Relaxed structures: monolayer Bi2Te3 on Pt(111)

The learned potential PET-MAD placed the sheet on the contact. DFT then relaxed the sheet and the contact's outer planes.

The sheet on a slab of the contact (Bi6Pt28Te9), relaxed in r2SCAN+rVV10:
43
Lattice="0 7.5726 0 -6.5581 -3.7863 0 0 0 30.5665" pbc="T T F"
Pt -4.684 -1.623 7.038
Pt 0 0 7.038
Pt -2.811 0.541 7.038
Pt -5.621 1.082 7.038
Pt -0.937 2.704 7.038
Pt -3.747 3.245 7.038
Pt -1.874 5.409 7.038
Pt -3.123 -1.082 9.233
Pt -5.933 -0.541 9.233
Pt -1.249 1.082 9.233
Pt -4.06 1.623 9.233
Pt -2.186 3.786 9.233
Pt -4.997 4.327 9.233
Pt -0.312 5.95 9.233
Pt -6.246 -2.164 11.379
Pt -1.561 -0.541 11.379
Pt -4.372 0 11.379
Pt -2.498 2.164 11.379
Pt -5.309 2.704 11.379
Pt -0.625 4.327 11.379
Pt -3.435 4.868 11.379
Pt -4.686 -1.643 13.591
Pt 0 0 13.623
Pt -2.793 0.55 13.591
Pt -5.638 1.092 13.591
Pt -0.896 2.673 13.597
Pt -3.795 3.226 13.597
Pt -1.867 5.46 13.597
Te -4.371 0 15.733
Te -2.185 3.786 15.701
Te -6.556 -3.785 16.161
Bi -2.279 -1.309 17.674
Bi -6.551 -1.156 17.676
Bi -4.282 2.467 17.676
Te -4.424 -2.524 19.732
Te -2.156 1.217 19.732
Te -6.531 1.311 19.732
Bi -6.556 -3.785 21.838
Bi -4.37 0.001 21.769
Bi -2.184 3.787 21.803
Te -4.353 2.527 23.528
Te -0.008 2.54 23.528
Te -2.192 6.296 23.528

The sheet on a slab of the contact (Bi6Pt35Te9), relaxed in r2SCAN+rVV10:
50
Lattice="0 7.5726 0 -6.5581 -3.7863 0 0 0 32.7648" pbc="T T F"
Pt -6.246 -2.164 7.056
Pt -1.561 -0.541 7.056
Pt -4.372 0 7.056
Pt -2.498 2.164 7.056
Pt -5.309 2.704 7.056
Pt -0.625 4.327 7.056
Pt -3.435 4.868 7.056
Pt -4.684 -1.623 9.261
Pt 0 0 9.261
Pt -2.811 0.541 9.261
Pt -5.621 1.082 9.261
Pt -0.937 2.704 9.261
Pt -3.747 3.245 9.261
Pt -1.874 5.409 9.261
Pt -3.123 -1.082 11.407
Pt -5.933 -0.541 11.407
Pt -1.249 1.082 11.407
Pt -4.06 1.623 11.407
Pt -2.186 3.786 11.407
Pt -4.997 4.327 11.407
Pt -0.312 5.95 11.407
Pt -6.246 -2.164 13.566
Pt -1.561 -0.541 13.566
Pt -4.372 0 13.566
Pt -2.498 2.164 13.566
Pt -5.309 2.704 13.566
Pt -0.625 4.327 13.566
Pt -3.435 4.868 13.566
Pt -4.681 -1.645 15.794
Pt 0 0 15.814
Pt -2.793 0.555 15.794
Pt -5.642 1.09 15.794
Pt -0.897 2.674 15.806
Pt -3.794 3.226 15.806
Pt -1.867 5.459 15.806
Te -4.372 0 17.912
Te -2.186 3.787 17.885
Te 0.001 0 18.345
Bi -2.281 -1.31 19.849
Bi -6.552 -1.155 19.85
Bi -4.282 2.465 19.849
Te -4.427 -2.522 21.908
Te -2.159 1.214 21.908
Te -6.529 1.31 21.908
Bi -4.372 0 23.941
Bi 0.001 0 24.022
Bi -2.186 3.787 23.968
Te -4.35 2.527 25.701
Te -0.012 2.543 25.701
Te -2.194 6.291 25.7
